Relaxed point defects in In3CuTe2P2 (Fmm2)

Each is one defect in a periodic cell, named by the atoms that it adds and removes. Nearby atoms may have rearranged, and its site needn't be the most stable one. Unless it was free, the lattice is the bulk crystal's, which may come from another functional.

One P vacancy (Cu6In18P11Te12, charge -3), loosely relaxed in r2SCAN:
47
Lattice="-8.5136 4.2539 6.1719 -8.5136 4.2539 -6.1719 -8.5136 -8.5079 0" pbc="T T T"
In -15.125 -2.539 -5.569
P -10.6 4.269 -4.871
P -14.738 0.025 -4.79
P -10.773 -0.017 -4.79
Cu -8.602 4.18 -3.848
In -8.489 -0.086 -3.605
Cu -12.761 -0.019 -3.646
In -16.985 0.068 -3.619
In -12.793 4.376 -3.546
Te -16.97 -2.346 -2.031
Te -12.725 -2.106 -1.997
Te -8.491 -2.325 -1.861
Te -12.759 1.992 -1.903
Te -4.233 2.058 -1.938
Te -17.011 2.321 -1.881
Te -8.528 2.286 -1.923
Te -21.43 -1.967 -1.755
In -10.63 -6.336 -0.085
In -14.832 -2.169 -0.094
In -19.136 -2.117 -0.137
In -19.179 2.096 -0.054
In -6.334 2.172 -0.053
In -10.676 -2.156 -0.027
In -6.337 -2.11 0.023
In -10.653 2.137 0.015
In -14.863 2.154 0.029
In -15.299 6.934 0.896
P -18.838 -0.031 1.314
P -14.947 -0.046 1.342
P -10.792 -4.258 1.433
P -14.75 -4.242 1.407
P -10.482 -0.02 1.393
P -6.523 0.058 1.367
P -14.771 4.292 1.373
P -10.774 4.296 1.368
In -21.362 -0.107 2.04
Cu -16.902 -0.039 2.482
Cu -8.496 0.055 2.505
Cu -12.781 4.28 2.496
Cu -12.762 -4.279 2.607
In -17.042 -4.242 2.624
In -12.731 -0.108 2.631
Te -12.76 2.268 4.246
Te -16.946 -1.959 4.309
Te -8.394 2.018 4.342
Te -12.906 -2.286 4.41
In -10.61 2.095 6.096

One P vacancy (Cu6In18P11Te12, charge +1), loosely relaxed in r2SCAN:
47
Lattice="-8.5136 4.2539 6.1719 -8.5136 4.2539 -6.1719 -8.5136 -8.5079 0" pbc="T T T"
P -10.765 -0.029 -4.757
P -10.648 4.227 -4.826
P -14.725 0.142 -4.702
In -12.925 -4.532 -3.883
Cu -12.73 -0.076 -3.622
In -8.484 -0.051 -3.607
In -17.056 0.053 -3.598
In -12.844 4.232 -3.526
Cu -9.172 4.228 -3.228
Te -12.785 -2.165 -2.039
Te -16.955 -2.251 -1.933
Te -8.478 -2.315 -1.88
Te -21.243 -1.989 -1.853
Te -12.772 1.91 -1.879
Te -4.245 1.921 -1.876
Te -8.495 2.218 -1.873
Te -17.029 2.315 -1.878
In -14.815 -2.15 -0.053
In -10.663 -2.127 -0.077
In -10.698 -6.351 0.046
In -19.07 -2.164 -0.042
In -6.356 -1.985 -0.002
In -19.127 2.094 0.03
In -14.888 2.127 -0.004
In -10.651 2.124 -0.002
In -6.342 2.15 -0.01
In -19.108 6.322 -0.019
In -14.635 6.552 0.333
P -14.737 -4.249 1.393
P -10.802 -4.213 1.405
P -19.016 -0.052 1.384
P -15.05 -0.036 1.365
P -10.503 -0.005 1.386
P -6.576 0.076 1.441
P -14.719 4.219 1.443
P -10.749 4.239 1.409
Cu -12.773 -4.315 2.52
Cu -17.026 -0.03 2.503
In -12.776 -0.003 2.534
Cu -12.728 4.206 2.536
Cu -8.548 0.065 2.576
In -8.474 4.152 2.583
Te -12.741 -2.316 4.269
Te -17.133 -2.012 4.256
Te -12.727 2.237 4.293
Te -8.325 2.031 4.472
In -14.903 -1.405 5.721

One P vacancy (Cu6In18P11Te12, charge -1), loosely relaxed in r2SCAN:
47
Lattice="-8.5136 4.2539 6.1719 -8.5136 4.2539 -6.1719 -8.5136 -8.5079 0" pbc="T T T"
In -14.61 -2.134 -5.801
P -10.641 4.253 -4.906
P -10.801 -0.036 -4.768
P -14.735 0.181 -4.721
In -13.204 -4.284 -4.3
In -17.033 0.073 -3.657
In -8.526 -0.075 -3.609
Cu -12.76 -0.02 -3.584
In -12.837 4.231 -3.613
Cu -9.202 4.271 -3.258
Te -12.764 -6.374 -2.011
Te -12.773 -2.108 -1.981
Te -8.522 -2.331 -1.883
Te -16.964 -2.221 -1.931
Te -21.249 -2.023 -1.918
Te -8.496 2.242 -1.901
Te -17.002 2.324 -1.904
Te -12.73 1.977 -1.849
In -10.643 -6.326 -0.107
In -19.102 -2.129 -0.051
In -6.281 2.168 -0.056
In -14.795 -2.171 -0.037
In -10.694 -2.102 -0.041
In -6.374 -2.051 -0.045
In -14.904 2.035 -0.015
In -19.128 2.102 -0.046
In -10.618 2.177 0.042
In -19.091 6.306 -0.036
In -14.605 6.367 0.326
P -14.766 -4.262 1.409
P -10.797 -4.239 1.374
P -15.093 -0.078 1.396
P -19.109 -0.022 1.369
P -10.527 0.027 1.407
P -6.571 0.064 1.361
P -10.748 4.299 1.445
P -14.755 4.082 1.455
Cu -12.763 -4.271 2.517
Cu -17.1 -0.1 2.52
Cu -8.532 0.089 2.53
In -12.811 0.007 2.583
Cu -12.756 4.289 2.556
In -16.996 -4.235 2.684
Te -12.756 -2.264 4.266
Te -12.719 2.297 4.286
Te -8.321 2.009 4.433
Te -16.833 -2.005 4.457

One P vacancy (Cu6In18P11Te12, charge -2, atomic moments summing to 0.6 μB), loosely relaxed in r2SCAN:
47
Lattice="-8.5136 4.2539 6.1719 -8.5136 4.2539 -6.1719 -8.5136 -8.5079 0" pbc="T T T"
In -14.845 -2.37 -5.751
P -10.604 4.253 -4.893
P -10.788 -0.028 -4.783
P -14.734 0.09 -4.79
In -13.06 -4.258 -4.114
In -16.994 0.075 -3.664
In -8.498 -0.072 -3.636
Cu -12.767 -0.018 -3.63
In -12.801 4.273 -3.585
Cu -9.111 4.253 -3.296
Te -4.243 2.082 -1.963
Te -8.517 -2.309 -1.88
Te -16.965 -2.227 -1.928
Te -12.752 -2.068 -1.946
Te -21.31 -2 -1.87
Te -12.745 1.968 -1.879
Te -8.49 2.229 -1.89
Te -17.011 2.316 -1.901
In -10.628 -6.331 -0.097
In -19.13 -2.112 -0.063
In -19.163 2.1 -0.058
In -14.801 -2.163 -0.023
In -10.68 -2.113 -0.021
In -6.365 -2.088 -0.025
In -14.896 2.078 -0.006
In -10.64 2.152 0.026
In -6.286 2.161 -0.031
In -14.789 6.596 0.395
P -14.757 -4.258 1.42
P -10.781 -4.247 1.393
P -18.996 -0.013 1.356
P -15.028 -0.049 1.388
P -10.491 0.015 1.411
P -6.531 0.042 1.366
P -14.755 4.165 1.395
P -10.767 4.291 1.402
Cu -12.749 -4.266 2.545
Cu -17.024 -0.054 2.498
Cu -8.5 0.056 2.514
Cu -12.769 4.277 2.527
In -17.026 -4.238 2.644
In -12.765 -0.036 2.61
Te -12.827 -2.277 4.318
Te -16.919 -1.969 4.343
Te -8.391 1.994 4.343
Te -12.735 2.293 4.273
In -10.587 2.064 6.115

One P vacancy (Cu6In18P11Te12, charge -4, atomic moments summing to 0.4 μB), loosely relaxed in r2SCAN:
47
Lattice="-8.5136 4.2539 6.1719 -8.5136 4.2539 -6.1719 -8.5136 -8.5079 0" pbc="T T T"
In -15.166 -2.531 -5.486
P -10.596 4.272 -4.876
P -14.721 0.033 -4.786
P -10.776 -0.021 -4.791
Cu -8.597 4.17 -3.863
In -16.981 0.061 -3.654
In -8.49 -0.097 -3.63
Cu -12.754 -0.02 -3.634
In -12.788 4.383 -3.572
Te -16.943 -2.351 -2.028
Te -12.713 -2.116 -1.991
Te -4.258 2.097 -1.963
Te -12.77 2.004 -1.902
Te -17.022 2.312 -1.887
Te -8.541 2.279 -1.916
Te -8.486 -2.318 -1.841
Te -21.408 -1.981 -1.756
In -10.658 -6.339 -0.094
In -14.799 -2.158 -0.072
In -19.11 -2.124 -0.131
In -10.691 -2.149 0.001
In -6.319 -2.105 0.038
In -19.204 2.086 -0.042
In -10.663 2.14 0.027
In -14.884 2.154 0.036
In -6.343 2.175 -0.047
In -15.328 6.88 0.925
P -18.833 -0.042 1.312
P -14.952 -0.033 1.348
P -10.79 -4.268 1.429
P -14.737 -4.239 1.409
P -10.47 -0.009 1.399
P -6.523 0.06 1.367
P -14.757 4.279 1.382
P -10.777 4.297 1.371
In -21.398 -0.078 1.905
Cu -16.905 -0.036 2.491
Cu -8.488 0.058 2.512
Cu -12.775 4.283 2.51
Cu -12.755 -4.283 2.61
In -17.037 -4.236 2.596
In -12.728 -0.112 2.607
Te -16.955 -1.968 4.309
Te -8.384 2.025 4.339
Te -12.746 2.265 4.252
Te -12.918 -2.281 4.402
In -10.587 2.095 6.115

One Te vacancy (Cu6In18P12Te11, charge +2), relaxed in r2SCAN:
47
Lattice="-8.5136 4.2539 6.1719 -8.5136 4.2539 -6.1719 -8.5136 -8.5079 0" pbc="T T T"
P -14.997 -4.247 -4.825
P -14.708 -0.004 -4.819
P -10.78 -0.003 -4.762
P -10.535 4.264 -4.802
In -17.028 0.249 -3.897
Cu -8.502 3.992 -3.939
Cu -12.758 0.041 -3.66
In -8.502 0.071 -3.592
In -12.775 4.236 -3.584
In -12.794 -4.246 -3.537
Te -8.526 -2.225 -1.898
Te -21.181 -1.961 -1.899
Te -12.909 -1.931 -1.894
Te -12.765 1.972 -1.88
Te -4.268 1.968 -1.889
Te -17.03 2.197 -1.86
Te -8.506 2.4 -1.882
In -10.689 -2.082 -0.075
In -10.641 -6.394 -0.045
In -6.358 -2.098 -0.049
In -19.178 2.126 0.004
In -14.869 2.125 -0.001
In -10.625 2.083 -0.034
In -6.394 2.068 -0.023
In -19.152 6.364 -0.008
In -14.871 6.369 -0.046
In -19.404 -2.156 0.272
In -14.65 -2.169 0.309
P -10.83 -4.244 1.335
P -10.489 -0.016 1.398
P -6.536 -0.024 1.418
P -10.749 4.167 1.443
P -14.75 4.264 1.385
P -14.774 -4.366 1.469
P -19.011 0.026 1.46
P -15.055 0.027 1.465
Cu -12.765 -4.222 2.525
Cu -8.515 -0.081 2.536
Cu -12.764 4.282 2.491
Cu -17.033 0.032 2.576
In -12.733 0.033 2.614
In -8.512 4.214 2.675
Te -12.755 -2.266 4.279
Te -17.031 -1.962 4.276
Te -8.504 1.897 4.294
Te -12.749 2.324 4.267
In -14.896 -2.132 6.119

One Te vacancy (Cu6In18P12Te11, charge -2), loosely relaxed in r2SCAN:
47
Lattice="-8.5136 4.2539 6.1719 -8.5136 4.2539 -6.1719 -8.5136 -8.5079 0" pbc="T T T"
P -14.967 -4.205 -4.878
P -10.538 4.309 -4.852
P -10.783 0.004 -4.757
P -14.82 -0.009 -4.71
Cu -17 -4.254 -3.926
Cu -12.787 -0.058 -3.671
In -12.751 -4.16 -3.59
In -8.495 0.072 -3.589
In -12.753 4.315 -3.556
In -17.054 -0.897 -3.338
Te -17.029 2.028 -1.989
Te -12.759 1.991 -1.897
Te -4.306 2.017 -1.929
Te -8.509 2.458 -1.923
Te -8.583 -2.169 -1.822
Te -20.956 -1.963 -1.813
Te -13.087 -1.964 -1.797
In -10.687 -6.29 -0.059
In -14.97 2.145 -0.069
In -19.073 2.161 -0.052
In -10.814 -2.155 0.019
In -18.502 -2.108 0.031
In -15.519 -2.125 0.032
In -10.632 2.17 0.01
In -6.401 2.175 0.02
In -14.7 6.39 -0.039
In -6.417 -2.158 0.073
P -10.748 -4.26 1.425
P -14.784 -4.227 1.436
P -10.508 0.01 1.381
P -6.524 0.029 1.421
P -19.005 0.07 1.404
P -15.06 0.062 1.391
P -14.736 4.258 1.375
P -10.75 4.29 1.416
Cu -12.764 -4.295 2.485
Cu -8.526 -0.116 2.533
In -12.791 0.033 2.544
Cu -17.025 0.125 2.543
Cu -12.751 4.259 2.502
In -8.514 4.164 2.657
Te -12.736 -2.249 4.247
Te -17.028 -1.951 4.262
Te -8.436 1.88 4.346
Te -12.785 2.299 4.297
In -14.845 -2.022 6.119
In -10.637 2.124 6.168

One Te vacancy (Cu6In18P12Te11, charge -1, atomic moments summing to 0.5 μB), relaxed in r2SCAN:
47
Lattice="-8.5136 4.2539 6.1719 -8.5136 4.2539 -6.1719 -8.5136 -8.5079 0" pbc="T T T"
P -14.968 -4.235 -4.855
P -10.54 4.281 -4.823
P -14.773 -0.024 -4.744
P -10.787 0 -4.738
Cu -8.488 4.047 -3.954
In -12.74 -4.202 -3.584
Cu -12.784 -0.073 -3.635
In -8.492 0.046 -3.578
In -12.761 4.299 -3.537
In -17.048 -0.393 -3.441
Te -12.769 1.976 -1.887
Te -4.286 1.995 -1.906
Te -17.033 2.172 -1.941
Te -8.508 2.397 -1.889
Te -8.575 -2.211 -1.824
Te -20.993 -1.962 -1.823
Te -13.051 -1.99 -1.805
In -10.663 -6.342 -0.048
In -18.535 -2.111 -0.03
In -15.505 -2.125 -0.037
In -10.784 -2.125 0.011
In -19.111 2.148 -0.009
In -14.938 2.136 -0.023
In -10.644 2.167 0.015
In -6.383 2.175 0.027
In -19.151 6.363 0.001
In -14.717 6.37 -0.036
In -6.417 -2.132 0.057
P -10.792 -4.269 1.404
P -14.786 -4.204 1.412
P -18.995 0.036 1.402
P -15.068 0.026 1.384
P -10.514 0.017 1.396
P -6.516 0.033 1.424
P -14.728 4.254 1.398
P -10.749 4.307 1.392
Cu -12.781 -4.281 2.5
In -12.801 0.015 2.547
Cu -8.521 -0.035 2.518
Cu -17.023 0.093 2.542
Cu -12.737 4.256 2.507
In -8.514 4.175 2.631
Te -12.742 -2.255 4.265
Te -17.034 -1.963 4.266
Te -8.443 1.912 4.344
Te -12.783 2.282 4.301
In -14.875 -2.079 6.117

One Te vacancy (Cu6In18P12Te11, charge -3, atomic moments summing to 0.5 μB), loosely relaxed in r2SCAN:
47
Lattice="-8.5136 4.2539 6.1719 -8.5136 4.2539 -6.1719 -8.5136 -8.5079 0" pbc="T T T"
In -10.678 2.149 -6.138
P -14.969 -4.192 -4.84
P -10.546 4.339 -4.827
P -14.854 -0.058 -4.662
P -10.789 0.009 -4.745
Cu -17.01 -4.035 -3.863
Cu -12.798 -0.066 -3.657
In -12.712 -4.136 -3.598
In -8.5 0.076 -3.571
In -12.789 4.34 -3.558
In -17.136 -1.139 -3.348
Te -17.024 1.988 -1.986
Te -4.31 2.006 -1.954
Te -12.759 2 -1.9
Te -8.507 2.49 -1.937
Te -8.556 -2.193 -1.818
Te -21.127 -1.97 -1.808
Te -12.993 -1.965 -1.76
In -18.442 -2.035 -0.227
In -10.702 -6.291 -0.081
In -14.97 2.132 -0.062
In -15.441 -2.168 0.029
In -19.055 2.162 -0.034
In -10.626 2.191 0.014
In -6.403 2.16 0.02
In -14.782 6.401 -0.011
In -10.762 -2.163 0.055
In -6.414 -2.2 0.12
P -10.72 4.364 1.331
P -10.744 -4.289 1.444
P -10.494 0.024 1.393
P -6.547 0.011 1.415
P -18.986 0.052 1.373
P -15.015 0.051 1.397
P -14.752 4.254 1.377
P -14.75 -4.269 1.462
Cu -12.717 4.261 2.437
Cu -12.75 -4.326 2.508
Cu -17.007 0.118 2.512
Cu -8.526 -0.118 2.57
In -12.773 0.068 2.555
In -8.522 4.167 2.61
Te -12.722 -2.237 4.246
Te -17.02 -1.956 4.251
Te -12.806 2.331 4.326
Te -8.506 1.904 4.366
In -14.838 -2.036 6.117

One Cu vacancy (Cu5In18P12Te12, charge -1), loosely relaxed in r2SCAN:
47
Lattice="-8.5136 4.2539 6.1719 -8.5136 4.2539 -6.1719 -8.5136 -8.5079 0" pbc="T T T"
P -14.766 -0.01 -4.764
P -10.78 0.013 -4.764
P -15.018 -4.253 -4.712
P -10.531 4.249 -4.716
Cu -12.771 0 -3.654
In -12.736 -4.262 -3.628
In -12.809 4.257 -3.629
In -17.028 -0.051 -3.549
In -8.515 0.057 -3.547
Te -17.027 -2.352 -1.904
Te -8.523 -2.264 -1.89
Te -21.301 -1.981 -1.882
Te -12.761 -1.981 -1.882
Te -12.788 1.985 -1.878
Te -4.252 1.984 -1.877
Te -17.025 2.274 -1.889
Te -8.515 2.369 -1.913
In -10.661 -6.424 0.027
In -19.122 -2.12 -0.039
In -14.931 -2.13 -0.03
In -10.645 -2.144 0.006
In -6.398 -2.142 -0.001
In -2.152 -2.088 0.02
In -23.398 2.085 0.025
In -19.144 2.141 0.003
In -14.9 2.143 0.009
In -10.608 2.132 -0.035
In -6.427 2.122 -0.035
In -14.883 6.422 0.026
P -14.763 -4.258 1.393
P -10.779 -4.267 1.412
P -18.978 -0.001 1.387
P -15.032 -0.003 1.391
P -10.511 0.005 1.387
P -6.569 0 1.386
P -14.768 4.268 1.411
P -10.782 4.262 1.39
Cu -12.774 -4.273 2.512
Cu -17.004 0.001 2.52
Cu -8.538 -0.001 2.52
Cu -12.767 4.272 2.509
In -17.029 -4.252 2.593
In -12.769 0 2.581
Te -12.766 -2.281 4.29
Te -17.03 -1.968 4.31
Te -8.52 1.977 4.31
Te -12.785 2.288 4.283

One In vacancy (Cu6In17P12Te12, charge -3), loosely relaxed in r2SCAN:
47
Lattice="-8.5136 4.2539 6.1719 -8.5136 4.2539 -6.1719 -8.5136 -8.5079 0" pbc="T T T"
P -15.043 -4.259 -4.813
P -14.752 -0.018 -4.795
P -10.779 0.019 -4.8
P -10.498 4.257 -4.815
Cu -12.762 -0.006 -3.679
Cu -8.512 4.253 -3.664
In -12.783 -4.272 -3.606
In -17.003 -0.007 -3.571
In -8.529 0.006 -3.57
In -12.753 4.269 -3.607
Te -8.512 -2.314 -1.886
Te -21.26 -1.97 -1.878
Te -12.787 -1.973 -1.885
Te -12.757 1.974 -1.886
Te -4.283 1.97 -1.877
Te -17.028 2.323 -1.892
Te -8.511 2.275 -1.851
Te -17.031 -2.268 -1.847
In -10.53 -6.374 -0.111
In -15.01 6.372 -0.113
In -10.644 -2.112 -0.001
In -6.373 -2.109 0.017
In -19.157 2.104 0.016
In -14.896 2.111 -0.002
In -19.189 -2.265 0.095
In -14.888 -2.254 0.102
In -10.65 2.247 0.097
In -6.352 2.259 0.096
P -10.73 -4.27 1.366
P -19.009 -0.032 1.407
P -15.046 -0.02 1.404
P -10.493 0.02 1.405
P -6.532 0.027 1.408
P -14.806 4.271 1.365
P -14.86 -4.254 1.591
P -10.674 4.246 1.586
Cu -12.744 -4.28 2.401
Cu -12.787 4.272 2.398
Cu -17.027 -0.119 2.573
In -12.768 0 2.593
Cu -8.509 0.13 2.577
Te -17.019 -2.204 4.168
Te -8.517 2.232 4.158
Te -12.757 -2.297 4.289
Te -12.784 2.301 4.286
In -15.012 -2.125 6.08
In -10.52 2.125 6.072

One interstitial P atom (Cu6In18P13Te12, charge +1), loosely relaxed in r2SCAN:
49
Lattice="-8.5136 4.2539 6.1719 -8.5136 4.2539 -6.1719 -8.5136 -8.5079 0" pbc="T T T"
P -16.187 -3.802 -5.664
P -10.749 0.004 -4.762
P -14.705 0.22 -4.658
P -10.506 4.265 -4.741
P -14.83 -4.892 -4.495
In -8.488 -0.097 -3.597
Cu -12.691 0.054 -3.615
Cu -8.474 4.126 -3.624
In -12.55 -4.24 -3.454
In -17.011 0.04 -3.542
In -12.787 4.307 -3.537
Te -16.965 -2.292 -1.891
Te -12.736 -1.93 -1.875
Te -4.223 1.92 -1.859
Te -12.754 2.003 -1.867
Te -8.533 2.206 -1.88
Te -17.06 2.323 -1.869
Te -8.491 -2.296 -1.825
Te -21.266 -1.95 -1.815
In -6.552 -5.87 -0.107
In -19.23 2.183 -0.052
In -10.601 -6.359 -0.007
In -14.855 -2.178 0.003
In -19.091 -2.139 0.007
In -10.628 -2.124 0.04
In -6.352 -1.988 0.019
In -14.924 1.959 -0.043
In -10.66 2.133 0.04
In -6.363 2.165 -0.023
In -14.822 5.925 -0.01
In -19.098 6.378 0.019
P -18.975 0.061 1.305
P -14.724 -4.268 1.414
P -10.764 -4.256 1.441
P -15.006 -0.08 1.403
P -10.493 0.004 1.433
P -6.534 0.095 1.435
P -10.725 4.259 1.429
P -14.701 3.951 1.491
Cu -17.02 0.129 2.414
Cu -12.755 -4.268 2.537
Cu -8.515 0.043 2.543
Cu -12.693 4.184 2.547
In -16.97 -4.246 2.624
In -12.76 -0.018 2.616
Te -17.159 -1.82 4.098
Te -12.894 -2.291 4.338
Te -8.463 1.956 4.318
Te -12.72 2.262 4.336

One interstitial P atom (Cu6In18P13Te12, charge +3), relaxed in r2SCAN:
49
Lattice="-8.5136 4.2539 6.1719 -8.5136 4.2539 -6.1719 -8.5136 -8.5079 0" pbc="T T T"
P -12.759 0.012 -5.998
P -14.81 0.008 -4.896
P -10.749 0.022 -4.886
P -15.047 -4.305 -4.71
P -10.506 4.336 -4.711
Cu -12.784 0.011 -3.708
In -12.766 -4.267 -3.565
Cu -17.034 -4.244 -3.644
In -12.782 4.287 -3.566
In -17.155 0.009 -3.448
In -8.365 0.025 -3.443
Te -17.009 -2.305 -1.869
Te -8.559 -2.318 -1.911
Te -12.766 -1.953 -1.929
Te -21.269 -1.938 -1.873
Te -12.771 1.982 -1.924
Te -4.279 1.964 -1.872
Te -8.529 2.335 -1.864
Te -16.987 2.36 -1.909
In -10.676 -6.35 0.004
In -19.154 -2.155 0.004
In -14.876 -2.09 -0.019
In -10.665 -2.075 -0.015
In -6.485 -1.945 -0.048
In -19.04 1.964 -0.03
In -14.872 2.106 -0.017
In -10.659 2.119 -0.015
In -6.384 2.187 0.013
In -14.876 6.39 -0.007
P -14.758 -4.191 1.413
P -10.8 -4.2 1.387
P -15.032 0.011 1.396
P -10.509 0.021 1.398
P -6.54 0.085 1.442
P -14.74 4.241 1.367
P -10.785 4.225 1.406
P -19.001 -0.066 1.455
Cu -12.771 -4.28 2.504
Cu -16.995 -0.017 2.495
Cu -8.537 0.048 2.487
Cu -12.774 4.298 2.493
In -17.03 -4.235 2.589
In -12.77 0.01 2.551
Te -12.776 -2.293 4.315
Te -17.086 -1.943 4.28
Te -8.469 1.98 4.273
Te -12.758 2.33 4.3
In -15.026 -2.287 6.132
In -10.52 2.32 6.129

One interstitial P atom (Cu6In18P13Te12, charge -1), loosely relaxed in r2SCAN:
49
Lattice="-8.5136 4.2539 6.1719 -8.5136 4.2539 -6.1719 -8.5136 -8.5079 0" pbc="T T T"
P -15.36 -4.253 -5.087
P -14.782 -0.05 -4.792
P -10.827 -0.018 -4.817
P -10.429 4.181 -4.787
Cu -12.79 0.006 -3.692
In -8.545 -0.004 -3.665
In -12.712 4.248 -3.661
Cu -17.033 -4.208 -3.575
In -17.026 -0.008 -3.544
In -12.014 -4.283 -3.089
Te -21.344 -1.994 -2.004
Te -8.477 -2.239 -1.888
Te -12.798 1.989 -1.935
Te -8.484 2.275 -1.918
Te -17.162 -2.259 -1.821
Te -12.756 -1.907 -1.83
Te -4.229 1.868 -1.776
Te -17.173 2.255 -1.844
In -15.055 6.34 -0.188
In -14.954 2.175 -0.097
In -10.654 2.158 -0.077
In -10.578 -6.43 0.044
In -6.369 -2.172 -0.001
In -14.972 -2.132 -0.043
In -10.623 -2.112 0.013
In -6.422 2.1 0.025
In -19.46 -1.932 0.171
In -19.5 1.952 0.17
P -21.683 0.01 0.96
P -14.773 0.045 1.268
P -10.349 0.036 1.327
P -14.789 4.292 1.328
P -10.85 4.281 1.334
P -10.772 -4.261 1.384
P -14.803 -4.248 1.369
P -6.477 -0.055 1.379
P -18.499 0.029 1.508
Cu -12.793 -4.261 2.438
Cu -8.424 -0.125 2.499
In -12.584 0.017 2.501
Cu -12.815 4.259 2.459
In -8.581 4.28 2.51
Cu -16.547 0.118 2.565
Te -17.12 -1.904 4.147
Te -8.641 1.93 4.113
Te -12.829 -2.241 4.151
Te -12.809 2.276 4.243
In -15.024 -2.076 6.009
In -10.669 2.094 6.101

One interstitial P atom (Cu6In18P13Te12, charge -3), loosely relaxed in r2SCAN:
49
Lattice="-8.5136 4.2539 6.1719 -8.5136 4.2539 -6.1719 -8.5136 -8.5079 0" pbc="T T T"
In -10.618 2.181 -6.11
P -15.043 -4.3 -4.741
P -10.756 0.048 -4.68
P -10.405 4.303 -4.715
P -14.695 -0.236 -4.61
In -12.855 3.959 -3.99
Cu -16.979 -4.272 -3.57
In -12.774 -4.241 -3.596
In -16.983 -0.052 -3.564
Cu -12.697 -0.076 -3.488
In -8.483 -0.054 -3.486
Te -8.447 -2.379 -1.925
Te -21.25 -2.091 -1.917
Te -4.19 1.978 -1.904
Te -17 -2.292 -1.8
Te -12.669 -2.038 -1.763
Te -12.693 1.978 -1.769
Te -16.989 2.268 -1.842
Te -8.448 2.288 -1.818
In -19.212 -2.162 0.002
In -14.871 -1.88 0.013
In -23.407 2.052 0.023
In -14.825 2.223 0.032
In -6.203 2.62 0.014
In -14.818 6.376 -0.015
In -10.603 -6.374 0.052
In -10.428 -2.126 0.051
In -10.568 2.051 0.099
In -19.12 2.189 0.072
In -5.896 -2.153 0.609
P -7.66 -0.381 0.568
P -19.071 -0.014 1.361
P -15.203 0.152 1.426
P -10.745 -4.247 1.461
P -14.663 -3.86 1.527
P -10.691 -0.054 1.518
P -10.717 4.228 1.452
P -14.734 4.308 1.456
P -6.578 1.004 1.857
Cu -17.171 -0.01 2.533
Cu -12.72 4.189 2.537
In -16.942 -4.271 2.592
Cu -8.692 -0.064 2.591
In -12.958 0.065 2.591
Cu -12.689 -4.223 2.651
Te -17.014 -1.971 4.315
Te -12.735 -2.216 4.364
Te -8.54 1.974 4.37
Te -12.778 2.26 4.355

One interstitial P atom (Cu6In18P13Te12, charge +2, atomic moments summing to 0.5 μB), loosely relaxed in r2SCAN:
49
Lattice="-8.5136 4.2539 6.1719 -8.5136 4.2539 -6.1719 -8.5136 -8.5079 0" pbc="T T T"
P -12.768 0.008 -5.796
P -14.85 0 -4.812
P -10.706 0.03 -4.793
P -15.044 -4.282 -4.742
P -10.5 4.312 -4.743
Cu -17.028 -4.245 -3.657
In -12.766 -4.278 -3.59
Cu -12.786 0.012 -3.57
In -12.773 4.3 -3.59
In -17.189 0.019 -3.439
In -8.347 0.01 -3.437
Te -17.014 -2.297 -1.878
Te -8.526 -2.324 -1.891
Te -12.763 -1.992 -1.893
Te -21.276 -1.943 -1.889
Te -12.78 2.02 -1.893
Te -4.266 1.97 -1.886
Te -8.524 2.327 -1.876
Te -17.018 2.362 -1.896
In -10.643 -6.37 -0.03
In -19.158 -2.132 -0.018
In -14.893 -2.099 -0.005
In -10.639 -2.084 -0.005
In -6.415 -1.999 -0.04
In -19.121 2.029 -0.029
In -14.902 2.116 -0.01
In -10.644 2.129 -0.005
In -6.379 2.165 -0.012
In -14.895 6.404 -0.035
P -14.743 4.268 1.344
P -14.761 -4.224 1.384
P -10.802 -4.233 1.355
P -19.005 -0.033 1.427
P -15.03 0.014 1.397
P -10.507 0.021 1.399
P -6.53 0.061 1.42
P -10.787 4.258 1.38
Cu -12.772 -4.279 2.479
Cu -17.005 -0.013 2.493
Cu -8.524 0.047 2.486
Cu -12.777 4.298 2.474
In -17.031 -4.239 2.555
In -12.768 0.018 2.578
Te -12.778 -2.326 4.237
Te -12.764 2.363 4.24
Te -17.052 -1.959 4.261
Te -8.496 1.993 4.263
In -14.961 -2.242 6.119
In -10.584 2.265 6.125

One interstitial P atom (Cu6In18P13Te12, charge -2, atomic moments summing to 0.6 μB), relaxed in r2SCAN:
49
Lattice="-8.5136 4.2539 6.1719 -8.5136 4.2539 -6.1719 -8.5136 -8.5079 0" pbc="T T T"
In -10.641 2.189 -6.125
P -15.023 -4.325 -4.732
P -10.751 0.052 -4.707
P -10.415 4.307 -4.721
P -14.697 -0.261 -4.589
In -12.83 3.895 -3.948
Cu -16.976 -4.262 -3.594
In -12.753 -4.26 -3.584
In -16.99 -0.036 -3.553
Cu -12.678 -0.074 -3.502
In -8.49 -0.063 -3.499
Te -8.425 -2.363 -1.932
Te -21.247 -2.123 -1.934
Te -16.981 2.291 -1.852
Te -8.533 2.299 -1.856
Te -17.012 -2.275 -1.808
Te -12.676 -2.042 -1.789
Te -4.251 1.995 -1.835
Te -12.703 1.96 -1.741
In -19.222 -2.144 -0.009
In -10.454 -2.144 0.008
In -14.864 -1.903 0.008
In -23.42 2.032 0.039
In -6.363 2.63 -0.045
In -14.788 6.362 -0.018
In -10.628 -6.359 0.07
In -10.597 2.094 0.128
In -19.12 2.177 0.063
In -14.848 2.209 0.058
In -5.861 -2.212 0.619
P -7.636 -0.411 0.564
P -19.037 -0.017 1.375
P -15.131 0.119 1.449
P -10.75 -4.231 1.469
P -14.668 -3.912 1.504
P -10.616 -0.052 1.493
P -14.74 4.305 1.465
P -10.74 4.271 1.467
P -6.543 0.949 1.8
Cu -17.119 -0.007 2.532
In -16.964 -4.207 2.597
Cu -12.705 -4.241 2.645
In -12.88 0.035 2.627
Cu -8.628 0.068 2.609
Cu -12.738 4.228 2.56
Te -17.03 -1.952 4.331
Te -12.803 2.266 4.343
Te -12.746 -2.242 4.366
Te -8.519 2.04 4.374
